Relaxed structures from a DFT study of a regular Si-Si bond near the interface of SiO2 on Si(001) (model 2)

They can include metastable forms and reference structures, such as a clean host or a free molecule. Learned potentials proposed many of the starting structures, and made any amorphous part.

A reaction's end (H8O84Si167), relaxed in HSE06:
259
Lattice="12.1738 0 0 0 12.1738 0 0.0833 -0.0539 29.9199" pbc="T T T"
H 12.086 8.153 0.073
Si 9.039 6.938 0.238
Si 7.024 10.741 0.553
Si 4.1 5.246 0.689
O 7.825 7.919 0.696
Si 0.929 0.398 0.834
O 8.587 5.564 0.958
Si 10.045 3.003 1.112
O 3.875 6.793 1.093
Si 11.135 7.743 1.118
H 3.521 1.224 1.16
Si 4.909 1.751 1.244
Si 0.004 4.094 1.242
O 2.038 11.421 1.174
Si 10.905 11.634 1.282
O 2.973 9.093 1.912
Si 7.299 8.842 1.962
Si 6.143 0.043 2.229
Si 1.121 2.331 2.307
Si 8.724 4.582 2.259
Si 4.733 3.752 2.386
Si 3.531 7.646 2.439
Si 9.913 1.142 2.498
Si 12.034 6.061 2.488
Si 10.982 9.646 2.486
Si 2.504 10.556 2.477
Si 5.576 8.004 3.529
Si 6.728 4.267 3.556
Si 9.017 9.189 3.636
Si 4.347 11.491 3.629
Si 7.92 0.658 3.65
Si 2.946 2.998 3.688
Si 1.78 6.669 3.719
Si 10.258 5.453 3.843
Si 0.624 10.214 3.844
Si 11.638 1.808 3.885
Si 6.118 6.125 4.91
Si 3.667 1.159 4.984
Si 7.296 2.473 5.006
Si 4.926 9.713 5.035
Si 8.478 10.994 5.03
Si 2.376 4.829 5.06
Si 9.621 7.349 5.055
Si 0.035 12.101 5.138
Si 10.96 3.647 5.169
Si 1.205 8.421 5.18
Si 4.275 5.476 6.313
Si 1.881 0.557 6.423
Si 5.472 1.827 6.361
Si 9.101 3.027 6.437
Si 7.843 6.703 6.417
Si 11.481 7.884 6.44
Si 3.085 9.087 6.409
Si 6.693 10.359 6.415
Si 10.32 11.54 6.411
Si 0.602 4.263 6.495
Si 6.085 0.009 7.745
Si 4.864 3.659 7.72
Si 3.662 7.267 7.75
Si 9.728 1.19 7.775
Si 1.231 2.388 7.778
Si 8.49 4.87 7.768
Si 12.123 6.085 7.819
Si 7.266 8.532 7.777
Si 10.913 9.727 7.782
Si 2.462 10.91 7.774
Si 7.913 0.572 9.119
Si 11.57 1.774 9.137
Si 3.044 3.042 9.114
Si 6.677 4.242 9.12
Si 1.808 6.718 9.119
Si 5.449 7.914 9.13
Si 9.093 9.119 9.137
Si 0.591 10.336 9.108
Si 4.275 11.561 9.109
Si 10.304 5.46 9.161
Si 3.647 1.195 10.465
Si 7.278 2.382 10.457
Si 10.933 3.606 10.475
Si 2.405 4.878 10.454
Si 6.091 6.094 10.462
Si 9.71 7.314 10.496
Si 1.186 8.542 10.492
Si 4.86 9.756 10.485
Si 8.522 10.942 10.512
Si 12.173 12.121 10.526
Si 5.465 1.759 11.828
Si 9.104 2.952 11.808
Si 0.571 4.283 11.817
Si 4.256 5.477 11.778
Si 7.894 6.716 11.849
Si 3.005 9.21 11.822
Si 6.687 10.352 11.849
Si 1.847 0.582 11.859
Si 11.52 7.944 11.864
Si 10.356 11.486 11.914
Si 1.224 2.452 13.128
Si 4.86 3.619 13.103
Si 8.465 4.801 13.084
Si 3.632 7.345 13.054
Si 9.709 1.146 13.221
Si 12.052 6.095 13.178
Si 7.337 8.578 13.224
Si 2.436 10.97 13.321
Si 6.031 12.121 13.256
Si 10.956 9.687 13.377
Si 1.797 6.765 14.353
Si 5.432 7.96 14.424
Si 11.588 1.835 14.464
Si 3.068 3.032 14.464
Si 6.671 4.201 14.454
Si 10.181 5.433 14.508
Si 7.869 0.515 14.591
Si 4.274 11.499 14.746
Si 9.1 9.111 14.769
Si 0.627 10.39 14.751
Si 2.506 4.978 15.636
Si 6.1 6.117 15.659
Si 7.385 2.436 15.836
Si 10.954 3.641 15.81
H 11.083 7.426 15.816
Si 3.664 1.294 15.938
Si 9.095 6.997 15.931
Si 1.522 8.503 15.927
Si 12.166 0.18 16.011
Si 4.987 9.584 16.096
Si 8.519 11.001 16.149
O 7.529 6.607 16.323
Si 0.62 4.538 16.944
Si 4.148 6.005 16.988
Si 11.982 7.473 17.019
Si 10.12 0.29 17.231
Si 5.556 1.985 17.182
Si 9.335 2.606 17.177
Si 1.798 0.965 17.332
H 9.654 6.87 17.285
Si 3.42 8.268 17.29
Si 6.83 9.981 17.54
O 0.117 5.983 17.586
O 5.312 3.335 18.052
O 5.989 0.844 18.243
O 11.324 8.305 18.222
H 2.164 12.025 18.241
Si 1.472 3.056 18.504
O 9.104 3.352 18.643
Si 4.286 4.413 18.678
O 3.093 8.529 18.884
O 2.906 3.636 19.037
Si 6.035 11.608 19.013
O 9.892 10.199 19.21
Si 7.375 8.401 19.333
O 8.923 7.844 19.372
Si 10.315 8.67 19.41
Si 10.496 11.685 19.397
O 6.341 7.143 19.492
O 4.556 11.341 19.626
O 0.495 2.992 19.792
O 12.068 11.711 19.838
O 4.924 4.972 20.051
Si 8.912 3.209 20.247
O 7.078 11.717 20.25
O 7.894 1.996 20.543
Si 3.014 8.32 20.489
O 9.66 0.113 20.646
Si 5.456 6.38 20.631
H 7.185 9.221 20.55
O 2.345 0.019 20.782
O 11.132 8.586 20.782
O 10.336 2.893 20.93
O 1.538 7.825 20.918
Si 8.129 0.477 21.032
O 8.277 4.502 20.991
O 4.168 7.297 20.991
Si 3.668 11.264 20.969
Si 11.915 2.774 21.192
O 3.241 9.734 21.216
Si 0.768 12.119 21.152
O 0.205 1.333 21.742
Si 0.099 7.867 21.656
O 11.752 6.351 21.802
O 6.357 5.998 21.926
O 4.554 11.721 22.228
O 0.121 3.843 22.322
Si 7.367 4.785 22.313
O 0.64 11.004 22.281
H 7.95 0.32 22.476
O 6.591 3.424 22.751
Si 12.018 5.283 22.969
O 0.13 8.633 23.09
Si 12.232 10.193 23.527
O 8.26 5.206 23.601
O 1.155 5.777 23.746
Si 4.614 0.002 23.77
O 4.992 1.564 23.754
O 10.72 10.711 23.795
O 10.816 5.314 24.029
Si 6.126 2.645 24.093
O 3.164 11.908 24.434
Si 9.437 4.788 24.637
O 5.73 11.382 24.609
O 7.353 1.872 24.827
O 9.578 3.177 24.76
O 0.99 10.457 24.83
O 8.218 10.624 24.79
O 3.234 5.212 25.041
O 5.602 6.35 24.963
O 6.333 8.869 24.972
Si 9.738 11.083 25.027
O 5.482 3.738 25.08
O 9.672 0.528 25.211
Si 1.652 5.397 25.218
Si 8.854 1.909 25.446
Si 6.734 10.383 25.357
Si 4.745 5.091 25.506
Si 2.386 10.966 25.482
O 0.978 3.975 25.643
Si 6.044 7.591 25.895
O 3.31 9.706 25.896
O 9.198 5.456 26.095
O 1.275 6.615 26.219
O 10.321 10.185 26.234
O 2.899 2.432 26.6
O 7.367 7.227 26.744
Si 1.372 2.906 26.802
O 0.439 1.559 26.856
O 4.848 7.902 26.935
O 2.115 11.746 26.865
O 8.783 2.199 27.03
O 6.661 10.547 26.984
O 4.742 5.15 27.121
H 3.616 2.65 27.201
Si 8.269 6.012 27.298
Si 3.728 8.992 27.294
O 12.018 8.504 27.515
Si 1.088 7.43 27.605
Si 11.125 9.873 27.587
Si 0.894 0.224 27.686
O 7.301 4.798 27.783
O 2.424 8.293 27.939
O 11.998 11.206 27.877
O 5.414 2.909 28.104
O 1.144 3.695 28.177
Si 5.765 4.498 28.168
O 5.484 0.283 28.289
O 4.42 10.04 28.328
Si 5.828 10.862 28.367
O 9.283 0.148 28.531
Si 8.869 1.71 28.551
O 9.129 6.581 28.551
O 0.914 6.282 28.752
O 9.998 9.784 28.771
Si 5.849 1.663 29.058
O 1.278 0.717 29.183
O 7.442 1.805 29.294
Si 1.297 4.794 29.326
O 9.852 2.646 29.424
O 5.471 5.118 29.62
Si 9.391 11.084 29.606
O 2.859 4.733 29.798
